Relaxed structures from a DFT study of these cases:
- an O vacancy with added 2 H near the interface of amorphous HfO2 on amorphous InGaZnO4
- an O vacancy near the interface of amorphous HfO2 on amorphous InGaZnO4

They can include metastable forms and reference structures, such as a clean host or a free molecule. Learned potentials proposed many of the starting structures, and made any amorphous part.

A periodic cell (Ga20H2Hf40In20O159Zn20, charge +2), relaxed in HSE06:
261
Lattice="11 0 0 0 11 0 0 0 26.3517" pbc="T T T"
O 7.868 1.057 0.056
O 6.04 8.421 0.101
In 1.699 9.32 0.251
O 4.352 5.725 0.424
O 5.159 0.093 0.473
Ga 0.847 4.328 0.721
O 3.418 8.286 0.657
In 9.526 2.144 0.898
O 10.371 5.6 0.872
Zn 5.207 2.025 1.007
O 0.187 7.968 1.125
O 7.658 9.784 1.51
Zn 6.964 7.501 1.583
O 7.175 5.433 1.673
In 4.823 9.571 1.813
In 1.869 1.039 1.924
In 9.693 9.533 1.876
O 0.726 10.296 1.862
O 0.746 2.839 1.99
O 1.83 5.371 1.974
Zn 7.253 0.59 2.068
O 3.63 2.153 2.21
Ga 8.988 5.51 2.22
In 3.613 6.614 2.18
O 8.769 7.449 2.309
O 6.587 2.42 2.372
Ga 0.64 6.768 2.472
O 9.222 3.671 2.63
O 9.227 0.895 2.673
O 5.331 7.748 2.76
O 3.194 10.445 2.824
Zn 2.937 3.788 2.892
Zn 6.168 4.221 2.863
O 1.976 7.827 3.12
O 5.849 10.838 3.405
O 4.496 4.909 3.459
O 10.451 5.926 3.631
Ga 1.628 9.617 3.576
Zn 4.231 0.933 3.71
Zn 8.136 2.45 3.822
In 0.088 3.845 3.788
O 10.278 9.29 3.936
O 1.211 0.595 4.106
O 7.647 5.967 4.518
In 9.087 7.594 4.511
In 10.181 0.369 4.594
O 1.98 4.008 4.58
In 5.773 7.143 4.702
Ga 6.826 10.354 4.858
O 3.671 6.836 4.974
O 7.246 8.616 4.988
O 6.794 3.23 5.063
O 10.208 2.626 5.193
O 8.174 0.624 5.261
O 3.741 1.687 5.41
O 2.049 9.43 5.441
In 3.619 4.829 5.535
Ga 7.252 4.794 5.876
In 2.016 0.611 6.089
Zn 5.439 2.135 6.068
Ga 2.992 8.023 6.146
O 5.627 5.585 6.295
O 5.982 0.07 6.355
O 9.898 7.5 6.457
O 10.951 10.745 6.505
O 4.726 8.484 6.746
Zn 0.365 8.799 6.72
Ga 10.634 3.03 6.933
Ga 7.735 0.954 7.092
O 0.06 4.745 7.412
O 8.316 4.895 7.391
O 1.792 7.443 7.399
Ga 4.871 10.143 7.495
O 0.986 1.903 7.627
O 3.259 4.494 7.557
Ga 9.76 6.075 7.553
O 6.469 2.223 7.73
Zn 5.56 6.966 7.67
O 3.14 10.745 7.729
O 9.189 2.168 7.783
Zn 1.724 5.611 8.038
O 8.451 10.6 8.126
In 10.388 0.39 8.44
O 7.189 7.275 8.677
In 7.798 3.473 8.904
O 0.585 9.549 8.854
O 5.756 10.375 9.07
Zn 2.033 2.276 9.161
Ga 4.17 4.541 9.23
O 4.469 6.447 9.197
O 10.277 6.629 9.307
In 7.577 9.175 9.282
Ga 2.363 10.009 9.252
Zn 5.512 1.398 9.431
O 3.934 2.692 9.549
O 6.112 4.546 10.002
Ga 10.919 8.283 10.019
O 3.611 8.9 10
O 2.408 5.395 10.115
O 2.138 0.45 10.331
O 7.145 2.038 10.313
O 10.04 0.881 10.425
In 6.229 6.626 10.455
Ga 3.139 7.138 10.517
O 9.282 8.898 10.615
O 8.921 4.022 10.673
Ga 9.627 5.716 10.786
O 1.351 2.76 10.948
Ga 4.928 9.825 11.049
O 1.389 7.903 11.083
O 6.472 8.687 11.071
O 5.061 0.646 11.261
In 8.257 0.743 11.385
H 8.337 6.482 11.414
Zn 0.605 0.588 11.532
In 3.412 1.808 11.556
Ga 1.747 4.407 11.618
Zn 6.896 3.464 11.697
O 4.536 6.717 11.839
O 0.001 5.2 11.894
O 3.541 3.877 12.149
In 9.963 3.247 12.461
O 0.136 9.884 12.581
In 8.923 8.719 12.671
O 4.336 9.397 12.763
O 8.068 2.244 12.906
Ga 4.505 5.209 12.853
Ga 1.11 8.327 12.958
O 8.008 10.578 13.035
O 6.276 4.637 13.135
O 10.969 1.605 13.196
O 2.793 0.99 13.375
O 10.462 7.468 13.401
Zn 5.71 8.281 13.377
O 2.046 6.721 13.457
O 1.272 3.978 13.556
O 7.473 7.645 13.667
Zn 7.835 5.799 13.817
O 9.432 4.634 13.988
Hf 0.28 5.721 14.147
Zn 10.64 10.849 14.109
Zn 3.426 10.3 14.165
Hf 1.624 2.21 14.432
Hf 7.63 1.029 14.659
O 4.255 5.492 14.678
O 1.923 8.911 14.725
O 5.835 2.332 15.091
Hf 3.04 7.141 15.238
O 4.821 8.146 15.202
O 9.222 0 15.384
Hf 5.676 4.282 15.42
O 0.921 0.347 15.604
O 7.336 5.295 15.708
H 7.795 8.092 15.659
O 8.656 2.42 15.754
O 3.07 2.663 15.827
O 1.681 5.672 15.825
O 6.351 10.928 15.762
O 0.342 2.826 15.902
O 10.229 6.052 15.913
O 3.856 10.573 16.092
Hf 9.181 4.344 16.228
Hf 4.68 1.342 16.524
O 7.581 8.383 16.562
Hf 10.227 1.261 16.671
Hf 5.627 9.239 16.688
Hf 1.283 9.661 16.755
O 2.455 7.861 17.111
O 10.818 8.244 17.134
Hf 1.824 3.356 17.447
O 5.391 4.282 17.355
Hf 0.621 6.385 17.46
O 10.864 4.309 17.631
O 5.204 7.46 17.837
O 10.486 10.584 17.838
O 8.275 4.605 17.963
O 5.888 1.488 18.07
Hf 9.064 8.818 18.131
Hf 6.642 6.033 18.211
O 9.348 1.981 18.333
O 3.482 2.286 18.267
O 2.3 10.262 18.288
O 1.032 1.884 18.46
O 2.087 5.151 18.544
O 5.093 9.924 18.568
O 7.96 10.408 18.615
O 8.078 7.236 19.019
Hf 3.542 8.502 19.046
Hf 5.193 3.191 19.217
Hf 9.801 3.808 19.32
O 10.562 6.1 19.297
Hf 9.627 0.445 19.674
Hf 2.547 0.827 19.655
O 5.779 5.266 19.739
O 1.636 7.77 19.65
Hf 6.299 0.236 19.801
O 9.955 8.877 19.959
O 6.825 2.514 20.21
O 4.544 1.275 20.367
Hf 1.355 5.771 20.387
O 8.574 4.819 20.503
O 0.494 0.156 20.563
O 4.233 7.566 20.649
O 2.976 9.917 20.587
O 0.427 4.014 20.68
O 9.682 2.226 20.777
O 4.122 3.818 20.82
Hf 9.23 6.724 20.859
O 8.089 0.184 20.963
Hf 0.763 9.117 21.044
O 2.245 1.976 21.345
O 5.968 9.915 21.45
Hf 4.617 5.706 21.656
O 0.128 7.015 21.721
Hf 7.525 3.57 21.774
O 7.878 7.818 21.825
Hf 0.372 2.239 21.89
O 2.502 5.926 21.999
Hf 4.098 2.321 22.34
O 6.471 5.207 22.297
Hf 4.156 9.224 22.271
Hf 7.884 9.764 22.408
O 10.064 9.547 22.545
O 2.054 8.681 22.577
O 4.015 0.216 22.838
O 8.922 5.605 22.828
O 6.132 2.442 22.886
O 5.052 7.386 23.085
O 4.108 4.283 23.231
O 8.684 2.886 23.277
O 0.585 0.812 23.442
O 0.387 3.394 23.52
Hf 1.505 6.967 23.472
Hf 7.239 6.712 23.551
O 8.496 0.084 24.019
O 7.242 8.743 24.104
O 3.227 2.094 24.29
Hf 9.661 4.422 24.355
Hf 10.383 10.407 24.373
O 3.942 9.264 24.488
O 6.101 0.304 24.575
Hf 7.274 2 24.594
O 0.071 6.019 24.584
O 2.932 6.352 24.698
Hf 4.103 0.232 24.879
O 5.88 5.86 24.884
O 0.608 8.619 24.887
Hf 1.177 2.051 25.006
Hf 3.967 4.36 25.198
O 8.491 6.329 25.23
Hf 4.568 7.43 25.317
O 8.206 3.607 25.607
O 5.529 3.074 25.738
Hf 7.275 10.022 25.781
O 10.772 0.786 25.907
O 10.713 3.324 25.929
Hf 10.142 7.268 25.864
O 9.293 9.229 25.878
O 2.229 3.682 26.004
O 2.355 0.373 26.119
Zn 6.832 4.83 26.231

A periodic cell (Ga20H2Hf40In20O159Zn20, charge +1, net moment 1 μB), relaxed in HSE06:
261
Lattice="11 0 0 0 11 0 0 0 26.3517" pbc="T T T"
O 7.819 1.063 0.057
O 6.018 8.423 0.112
In 1.684 9.333 0.239
O 4.348 5.73 0.415
O 5.135 0.101 0.466
Ga 0.855 4.35 0.719
O 3.401 8.295 0.654
In 9.465 2.18 0.864
O 10.373 5.628 0.874
Zn 5.217 2.034 1.008
O 0.16 7.993 1.129
O 7.628 9.798 1.518
Zn 6.939 7.504 1.594
O 7.151 5.432 1.703
In 4.815 9.584 1.813
In 1.863 1.061 1.913
In 9.673 9.566 1.867
O 0.724 10.311 1.859
O 0.796 2.886 2.009
O 1.823 5.402 1.977
Zn 7.249 0.605 2.098
O 3.634 2.173 2.214
Ga 8.979 5.525 2.197
In 3.607 6.626 2.162
O 8.739 7.455 2.326
O 6.587 2.435 2.385
Ga 0.623 6.792 2.471
O 9.228 0.9 2.648
O 9.223 3.686 2.594
O 5.31 7.763 2.776
O 3.187 10.473 2.818
Zn 2.926 3.8 2.91
Zn 6.161 4.226 2.947
O 1.963 7.843 3.128
O 5.83 10.856 3.42
O 4.469 4.943 3.492
O 10.431 5.942 3.628
Ga 1.629 9.638 3.557
Zn 4.221 0.96 3.715
Zn 8.161 2.495 3.847
In 0.079 3.874 3.774
O 10.244 9.306 3.929
O 1.181 0.627 4.09
In 9.054 7.612 4.517
In 10.156 0.372 4.585
O 1.964 4.026 4.603
O 7.601 6 4.605
In 5.756 7.16 4.728
Ga 6.796 10.383 4.885
O 6.764 3.308 5.037
O 3.67 6.894 5.021
O 7.217 8.646 5.006
O 10.109 2.667 5.136
O 8.15 0.665 5.253
O 3.738 1.715 5.427
O 2.069 9.49 5.418
In 3.563 4.896 5.566
Zn 5.46 2.162 6.045
Ga 7.201 4.823 5.971
In 1.994 0.609 6.061
Ga 2.991 8.101 6.172
O 5.965 0.111 6.378
O 5.564 5.608 6.39
O 9.871 7.53 6.459
O 10.925 10.762 6.509
Zn 0.332 8.835 6.748
O 4.697 8.562 6.825
Ga 10.573 3.069 6.87
Ga 7.76 1.003 7.098
O 0.082 4.769 7.32
O 8.323 4.909 7.442
O 1.757 7.509 7.368
O 0.972 1.959 7.484
Ga 9.775 6.082 7.53
Ga 4.822 10.242 7.537
O 3.139 4.521 7.622
O 6.522 2.298 7.695
Zn 5.556 7.054 7.746
O 9.216 2.184 7.801
O 3.089 10.832 7.768
O 8.469 10.626 8.088
Zn 1.625 5.772 8.187
In 10.415 0.417 8.474
Zn 2.276 2.839 8.48
O 7.167 7.364 8.746
O 0.634 9.582 8.861
In 7.843 3.482 9.029
O 5.666 10.581 9.108
Ga 4.235 4.66 9.243
O 4.512 6.552 9.299
O 10.442 6.583 9.257
In 7.614 9.24 9.281
Ga 2.381 10.118 9.343
Zn 5.538 1.578 9.364
O 3.919 2.764 9.444
O 6.077 4.505 9.783
Ga 0.014 8.258 9.998
O 2.37 5.626 10.077
O 3.707 9.097 10.128
O 1.959 0.502 10.428
O 7.197 2.016 10.363
H 0.378 2.777 10.373
O 1.276 3.129 10.39
O 9.989 0.871 10.459
O 9.229 3.945 10.601
In 6.367 6.449 10.571
Ga 3.241 7.297 10.608
O 9.375 8.833 10.556
Ga 9.722 5.71 10.779
O 1.461 8.032 11.133
Ga 5.082 10.189 11.081
O 6.937 9.764 11.179
H 8.457 6.465 11.341
In 8.162 0.51 11.408
O 5.018 1.071 11.389
In 3.153 1.922 11.377
Ga 1.665 4.612 11.539
Zn 0.462 0.361 11.633
O 3.407 3.988 11.882
O 0.07 5.417 11.948
Zn 6.22 2.731 11.968
O 4.522 6.791 11.988
In 9.488 3.151 12.569
In 8.923 8.642 12.583
O 0.051 9.81 12.696
O 4.59 9.625 12.769
Ga 4.377 5.17 12.867
O 7.769 2.011 13.008
Ga 1.077 8.286 13.022
O 10.786 1.623 13.131
O 5.914 4.2 13.148
O 2.607 1.044 13.217
O 8.389 10.576 13.286
O 2.057 6.66 13.449
Zn 5.678 8.213 13.397
O 1.314 3.923 13.469
O 10.431 7.448 13.541
O 7.467 7.623 13.572
Zn 3.416 10.399 14.041
O 9.568 4.467 14.1
Hf 0.257 5.651 14.123
Zn 10.27 10.849 14.115
Hf 1.454 2.173 14.389
O 2.005 8.877 14.642
O 4.245 5.455 14.725
Hf 7.501 0.898 14.817
O 5.751 2.242 15.184
Zn 8.326 7.002 15.168
Hf 3.061 7.101 15.226
O 4.838 8.142 15.228
Hf 5.771 4.251 15.315
O 0.702 0.311 15.523
O 7.377 5.315 15.747
O 9.015 10.886 15.704
O 8.538 2.362 15.776
O 2.901 2.613 15.803
O 1.586 5.692 15.818
O 6.082 10.8 15.767
O 0.186 2.816 15.906
O 10.063 6.138 15.918
O 3.389 10.729 15.973
Hf 9.232 4.238 16.209
Hf 4.524 1.283 16.526
O 7.703 8.234 16.626
Hf 1.468 9.739 16.614
Hf 10.141 1.193 16.733
Hf 5.868 9.002 16.745
O 2.511 7.859 17.082
O 10.899 8.331 17.085
O 5.427 4.232 17.31
Hf 1.769 3.365 17.412
Hf 0.609 6.458 17.462
O 10.865 4.364 17.603
O 5.227 7.349 17.844
O 8.31 4.543 17.974
O 10.456 10.612 17.975
O 5.807 1.426 18.06
Hf 9.103 8.846 18.097
O 3.433 2.292 18.246
Hf 6.713 5.94 18.189
O 2.317 10.272 18.288
O 9.315 2.006 18.378
O 0.993 1.911 18.474
O 2.085 5.17 18.515
O 5.11 9.85 18.502
O 7.926 10.38 18.632
O 8.115 7.201 19.028
Hf 3.555 8.485 19.003
Hf 5.175 3.171 19.154
Hf 9.816 3.831 19.32
O 10.574 6.094 19.294
O 1.629 7.758 19.6
Hf 9.595 0.465 19.715
Hf 2.505 0.832 19.65
O 5.821 5.201 19.729
Hf 6.265 0.217 19.767
O 9.951 8.815 19.984
O 6.791 2.47 20.178
O 4.494 1.244 20.348
Hf 1.371 5.764 20.362
O 8.597 4.822 20.53
O 0.469 0.162 20.595
O 4.224 7.538 20.619
O 2.95 9.889 20.573
O 0.45 4.011 20.678
O 9.649 2.256 20.817
O 4.112 3.807 20.788
Hf 9.225 6.767 20.835
O 8.041 0.187 20.977
Hf 0.774 9.099 21.003
O 2.226 1.977 21.353
O 5.931 9.897 21.434
Hf 4.628 5.683 21.621
Hf 7.506 3.538 21.724
O 0.147 7.021 21.706
O 7.848 7.826 21.825
Hf 0.358 2.253 21.896
O 2.509 5.922 21.988
Hf 4.082 2.312 22.31
O 6.48 5.192 22.289
Hf 4.138 9.212 22.251
Hf 7.85 9.767 22.414
O 2.037 8.68 22.573
O 10.013 9.556 22.559
O 3.986 0.207 22.828
O 6.114 2.423 22.863
O 8.936 5.66 22.855
O 5.04 7.38 23.071
O 4.109 4.276 23.208
O 8.638 2.927 23.284
Hf 1.498 6.959 23.446
O 0.563 0.826 23.452
O 0.36 3.408 23.526
Hf 7.235 6.71 23.539
O 8.464 0.103 24.028
O 7.217 8.743 24.117
O 3.21 2.099 24.276
Hf 9.641 4.444 24.356
Hf 10.354 10.422 24.366
O 3.926 9.263 24.484
O 6.073 0.309 24.565
Hf 7.24 2.013 24.586
O 0.068 6.034 24.589
O 2.928 6.349 24.688
Hf 4.078 0.236 24.862
O 5.874 5.855 24.878
O 0.586 8.642 24.886
Hf 1.157 2.065 25.01
Hf 3.962 4.366 25.173
O 8.477 6.33 25.256
Hf 4.561 7.432 25.3
O 8.205 3.601 25.64
O 5.523 3.077 25.725
Hf 7.245 10.036 25.785
O 10.739 0.816 25.911
O 10.713 3.351 25.941
Hf 10.13 7.288 25.858
O 9.269 9.248 25.888
O 2.228 3.696 25.995
O 2.332 0.39 26.113
Zn 6.818 4.839 26.249

A periodic cell (Ga20H2Hf40In20O159Zn20), relaxed in HSE06:
261
Lattice="11 0 0 0 11 0 0 0 26.3517" pbc="T T T"
O 7.826 1.055 0.044
O 6.024 8.417 0.111
In 1.681 9.328 0.254
O 4.351 5.724 0.407
O 5.124 0.089 0.469
O 3.405 8.293 0.649
Ga 0.84 4.342 0.724
O 10.352 5.615 0.846
In 9.436 2.188 0.881
Zn 5.196 2.027 1.005
O 0.161 7.981 1.125
O 7.631 9.811 1.517
Zn 6.935 7.506 1.607
O 7.143 5.436 1.707
In 4.797 9.586 1.831
In 1.839 1.055 1.939
O 1.822 5.409 1.949
In 9.669 9.55 1.877
O 0.707 10.311 1.853
O 0.794 2.892 2.027
Zn 7.231 0.604 2.117
O 3.619 2.162 2.218
Ga 8.975 5.526 2.192
In 3.611 6.619 2.162
O 6.6 2.445 2.315
O 8.742 7.463 2.319
Ga 0.631 6.788 2.471
O 9.22 3.686 2.581
O 9.196 0.924 2.695
O 5.306 7.767 2.773
O 3.16 10.466 2.829
Zn 2.908 3.796 2.906
Zn 6.154 4.206 2.959
O 1.965 7.843 3.116
O 5.819 10.865 3.441
O 4.451 4.951 3.47
O 10.425 5.931 3.597
Ga 1.597 9.623 3.591
Zn 4.193 0.947 3.732
In 0.058 3.868 3.805
Zn 8.184 2.486 3.857
O 10.28 9.308 3.922
O 1.15 0.624 4.105
In 9.075 7.6 4.525
In 10.13 0.364 4.632
O 1.951 4.058 4.588
O 7.599 5.984 4.585
In 5.765 7.162 4.732
O 7.231 8.645 4.938
Ga 6.788 10.378 4.911
O 6.713 3.274 4.951
O 3.678 6.931 5.03
O 10.049 2.699 5.166
O 8.148 0.62 5.333
O 3.712 1.714 5.428
O 2.079 9.478 5.437
In 3.55 4.929 5.556
Ga 7.174 4.764 5.915
Zn 5.442 2.136 6.047
In 1.956 0.63 6.083
Ga 3.051 8.121 6.24
O 5.949 0.092 6.403
O 5.558 5.574 6.355
O 10.005 7.492 6.372
O 10.909 10.748 6.538
Zn 0.379 8.82 6.747
Ga 10.459 3.155 6.929
O 4.782 8.546 6.858
Ga 7.71 0.936 7.195
O 8.296 4.758 7.36
O 10.89 4.861 7.411
O 1.819 7.559 7.449
O 0.917 2.017 7.457
O 3.073 4.548 7.576
Ga 9.428 6.277 7.62
Ga 4.809 10.231 7.576
O 6.492 2.306 7.678
Zn 5.806 7.02 7.723
O 3.05 10.794 7.729
O 9.175 2.137 7.841
Zn 1.482 5.774 8.097
O 7.72 7.3 8.057
O 8.384 10.593 8.269
In 10.366 0.407 8.492
Zn 2.235 2.873 8.457
O 0.621 9.606 8.892
In 7.794 3.521 9.035
Ga 4.2 4.738 9.171
O 4.547 6.626 9.157
O 5.509 10.723 9.154
O 10.382 6.637 9.306
In 7.721 8.926 9.339
Ga 2.375 10.136 9.332
Zn 5.486 1.67 9.36
O 3.875 2.83 9.435
O 6.03 4.572 9.773
O 2.433 5.623 10.01
Ga 0.052 8.262 10.021
O 3.689 9.109 10.116
O 1.972 0.519 10.427
O 7.171 2.057 10.356
H 0.359 2.79 10.374
O 1.259 3.142 10.379
O 10.014 0.944 10.482
Ga 3.27 7.311 10.523
O 9.185 4.005 10.628
In 6.336 6.56 10.572
O 9.44 8.89 10.612
Ga 9.735 5.746 10.847
Ga 5.096 10.237 11.029
O 1.49 7.993 11.143
O 6.944 9.798 11.093
In 8.154 0.494 11.311
In 3.147 1.942 11.374
O 5.016 1.123 11.457
Ga 1.696 4.64 11.467
Zn 0.474 0.37 11.633
H 8.662 6.526 11.643
O 3.37 3.986 11.931
O 4.514 6.76 11.928
Zn 6.203 2.726 11.983
O 0.141 5.419 11.953
In 9.472 3.139 12.554
In 8.958 8.621 12.611
O 4.612 9.648 12.733
O 0.112 9.815 12.704
Ga 4.365 5.182 12.865
O 7.764 2.001 12.99
Ga 1.116 8.278 13.026
O 5.915 4.222 13.143
O 2.593 1.045 13.219
O 10.781 1.628 13.151
O 8.399 10.575 13.235
Zn 5.712 8.282 13.399
O 1.317 3.914 13.534
O 2.095 6.657 13.475
O 10.476 7.456 13.576
O 7.472 7.644 13.604
Zn 3.43 10.412 14.012
O 9.586 4.459 14.096
Hf 0.294 5.633 14.126
Zn 10.264 10.851 14.083
Hf 1.445 2.165 14.399
O 4.267 5.463 14.731
O 2.041 8.877 14.652
Hf 7.494 0.886 14.771
O 5.744 2.237 15.164
Zn 8.35 6.987 15.175
Hf 3.088 7.1 15.24
O 4.857 8.156 15.224
Hf 5.789 4.247 15.297
O 0.683 0.292 15.533
O 7.393 5.306 15.75
O 8.995 10.859 15.671
O 8.524 2.345 15.758
O 2.893 2.6 15.824
O 1.607 5.694 15.835
O 6.082 10.794 15.752
O 0.17 2.787 15.941
O 10.077 6.122 15.928
O 3.391 10.738 15.959
Hf 9.254 4.215 16.199
Hf 4.528 1.285 16.518
O 7.72 8.224 16.631
Hf 1.492 9.737 16.599
Hf 10.104 1.158 16.708
Hf 5.888 9.001 16.746
O 2.531 7.862 17.096
O 10.912 8.33 17.088
O 5.44 4.217 17.302
Hf 1.77 3.355 17.431
Hf 0.617 6.455 17.462
O 10.881 4.366 17.606
O 5.245 7.339 17.831
O 8.327 4.529 17.966
O 10.444 10.61 17.979
O 5.813 1.416 18.059
Hf 9.113 8.835 18.101
Hf 6.725 5.926 18.174
O 3.444 2.284 18.252
O 2.322 10.284 18.283
O 9.323 2.002 18.368
O 2.095 5.163 18.528
O 5.117 9.841 18.503
O 1.005 1.941 18.552
O 7.927 10.37 18.628
O 8.122 7.187 19.028
Hf 3.557 8.487 19.002
Hf 5.186 3.165 19.15
Hf 9.829 3.822 19.314
O 10.581 6.089 19.297
O 1.63 7.757 19.606
Hf 9.602 0.466 19.712
Hf 2.513 0.834 19.657
O 5.826 5.194 19.717
Hf 6.271 0.211 19.765
O 9.953 8.802 19.988
O 6.801 2.465 20.178
O 4.503 1.239 20.354
Hf 1.376 5.762 20.366
O 8.6 4.81 20.518
O 0.468 0.151 20.602
O 4.23 7.529 20.61
O 2.957 9.883 20.573
O 0.448 4.018 20.698
O 9.652 2.254 20.817
O 4.12 3.8 20.786
Hf 9.229 6.752 20.832
O 8.049 0.178 20.972
Hf 0.771 9.094 21.01
O 2.23 1.97 21.366
O 5.937 9.889 21.433
Hf 4.632 5.677 21.614
Hf 7.52 3.531 21.726
O 0.147 7.015 21.712
O 7.856 7.815 21.825
Hf 0.361 2.253 21.901
O 2.515 5.921 21.99
Hf 4.088 2.307 22.314
O 6.481 5.183 22.282
Hf 4.144 9.206 22.25
Hf 7.858 9.757 22.412
O 2.041 8.677 22.574
O 10.019 9.545 22.561
O 3.99 0.2 22.829
O 8.931 5.633 22.847
O 6.12 2.418 22.859
O 5.042 7.37 23.065
O 4.109 4.27 23.207
O 8.641 2.915 23.294
Hf 1.501 6.957 23.448
O 0.559 0.82 23.454
O 0.358 3.4 23.535
Hf 7.235 6.701 23.536
O 8.461 0.088 24.021
O 7.21 8.737 24.11
O 3.209 2.092 24.277
Hf 9.636 4.44 24.366
Hf 10.351 10.415 24.373
O 3.933 9.254 24.478
O 6.068 0.31 24.572
Hf 7.233 2.014 24.593
O 0.068 6.029 24.581
O 2.931 6.344 24.687
Hf 4.073 0.227 24.866
O 5.877 5.851 24.874
O 0.59 8.636 24.888
Hf 1.151 2.051 25.02
Hf 3.95 4.361 25.171
O 8.479 6.329 25.237
Hf 4.568 7.427 25.303
O 8.192 3.606 25.643
O 5.512 3.071 25.717
Hf 7.244 10.031 25.786
O 10.731 0.804 25.913
O 10.703 3.332 25.949
Hf 10.13 7.281 25.854
O 9.264 9.236 25.883
O 2.216 3.689 25.993
O 2.327 0.383 26.111
Zn 6.795 4.831 26.264
